Relaxed surfaces of STe8 (C2)

Miller indices refer to the conventional cell with roughly a = 13.8 Å, b = 4.8 Å, c = 9.7 Å, beta = 90.1°. A slab's termination, or an adsorbate's site, needn't be the most stable one. Unless it was free, the lattice is the bulk crystal's, which may come from another functional.

A (111) slab (3 S and 24 Te atoms), relaxed in r2SCAN with the first 9 atoms held:
27
Lattice="7.3825 0 0 1.3678 10.694 0 0 0 24.4488" pbc="T T F"
Te 3.365 4.079 11.197
Te 6.196 7.63 11.159
S 0.266 0.334 11.556
Te 3.726 1.48 12.247
Te 6.615 5.023 12.157
Te 2.026 8.708 12.301
Te 1.83 5.289 13.235
Te 4.681 8.784 13.248
Te 6.346 1.512 13.29
Te 4.725 5.842 7.184
Te 7.5 9.361 7.151
S 1.688 2.126 7.513
Te 8.014 6.815 8.14
Te 5.179 3.271 8.177
Te 3.431 10.517 8.258
Te 7.781 3.318 9.225
Te 3.247 7.089 9.182
Te 6.084 10.583 9.21
Te 1.984 2.286 15.195
Te 4.738 5.818 15.228
S 7.557 9.173 15.545
Te 5.227 3.238 16.266
Te 7.933 6.826 16.329
Te 3.675 10.403 16.332
Te 0.46 3.485 17.215
Te 6.27 10.326 17.247
Te 3.18 6.887 17.28

A (101) slab (3 S and 24 Te atoms), relaxed in r2SCAN:
27
Lattice="4.677 0 0 0 17.1419 0 0 0 24.3172" pbc="T T F"
Te 0.406 13.234 7.062
Te 0.491 1.969 7.274
Te 0.532 7.357 7.389
Te 3.387 11.262 8.028
Te 3.442 17.109 8.139
S 3.82 5.644 8.371
Te 0.505 15.104 9.129
Te 0.528 9.433 9.203
Te 0.618 3.873 9.31
Te 2.874 1.876 11.086
Te 2.947 13.094 11.127
Te 2.91 7.629 11.258
Te 1.098 17.031 12.035
S 1.516 11.372 12.159
Te 1.098 5.714 12.282
Te 2.91 15.116 13.059
Te 2.874 3.726 13.231
Te 2.947 9.651 13.191
Te 0.618 1.73 15.007
Te 0.528 13.311 15.114
Te 0.505 7.641 15.188
S 3.82 17.1 15.946
Te 3.442 5.636 16.178
Te 3.387 11.482 16.289
Te 0.532 15.387 16.928
Te 0.491 3.633 17.044
Te 0.406 9.51 17.255

A (110) slab (3 S and 24 Te atoms), relaxed in r2SCAN with the first 11 atoms held:
27
Lattice="7.3825 0 0 -0.1137 9.7131 0 0 0 27.0398" pbc="T T F"
Te 0.348 5.19 11.038
S 6.054 9.699 11.566
Te 2.245 1.315 11.719
Te 3.233 6.443 12.614
Te 4.864 1.777 12.654
Te 6.445 7.897 13.206
Te 1.718 8.359 14.036
Te 0.402 3.228 14.122
Te 3.652 4.484 14.604
Te 6.249 5.173 15.474
S 4.572 9.682 16.002
S 0.102 9.498 7.232
Te 3.749 0.564 7.643
Te 6.219 1.494 8.284
Te 4.733 6.484 8.3
Te 0.405 7.698 8.866
Te 1.859 3.238 9.672
Te 3.169 8.393 9.784
Te 5.137 4.469 10.202
Te 0.771 1.245 16.061
Te 1.704 6.423 17.026
Te 3.587 1.879 17.094
Te 4.952 7.85 17.62
Te 6.195 2.837 18.397
Te 0.21 8.3 18.435
Te 2.12 4.398 18.901
Te 4.761 4.847 19.694

A (001) slab (4 S and 32 Te atoms), relaxed in r2SCAN with the first 22 atoms held:
36
Lattice="7.3825 0 0 2.963 8.8724 0 0 0 33.6861" pbc="T T F"
Te 6.615 2.214 11.64
Te 8.097 6.65 11.64
Te 1.83 1.346 12.333
Te 3.311 5.783 12.333
Te 6.196 4.211 13.591
Te 7.677 8.647 13.591
Te 2.026 3.625 15.048
Te 3.507 8.061 15.048
Te 4.681 2.797 15.513
Te 6.163 7.233 15.513
S 7.535 0.835 16.843
S 9.017 5.272 16.843
Te 3.612 0.688 18.173
Te 5.094 5.124 18.173
Te 7.714 4.19 18.638
Te 9.195 8.627 18.638
Te 3.252 2.729 20.095
Te 4.733 7.165 20.095
Te 6.501 2.252 21.354
Te 7.983 6.688 21.354
Te 1.716 1.384 22.046
Te 3.198 5.821 22.046
S 7.431 2.272 7.492
Te 5.179 5.44 8.211
Te 3.784 0.905 8.408
Te 7.722 4.37 8.63
Te 6.46 0.432 8.795
Te 3.302 2.789 10.386
Te 4.821 7.129 10.362
Te 6.152 4.279 23.279
Te 7.626 8.662 23.343
Te 2.229 4.358 24.93
Te 3.706 8.209 25.1
Te 4.619 3.056 25.251
Te 6.373 7.495 25.503
S 2.642 6.384 26.248
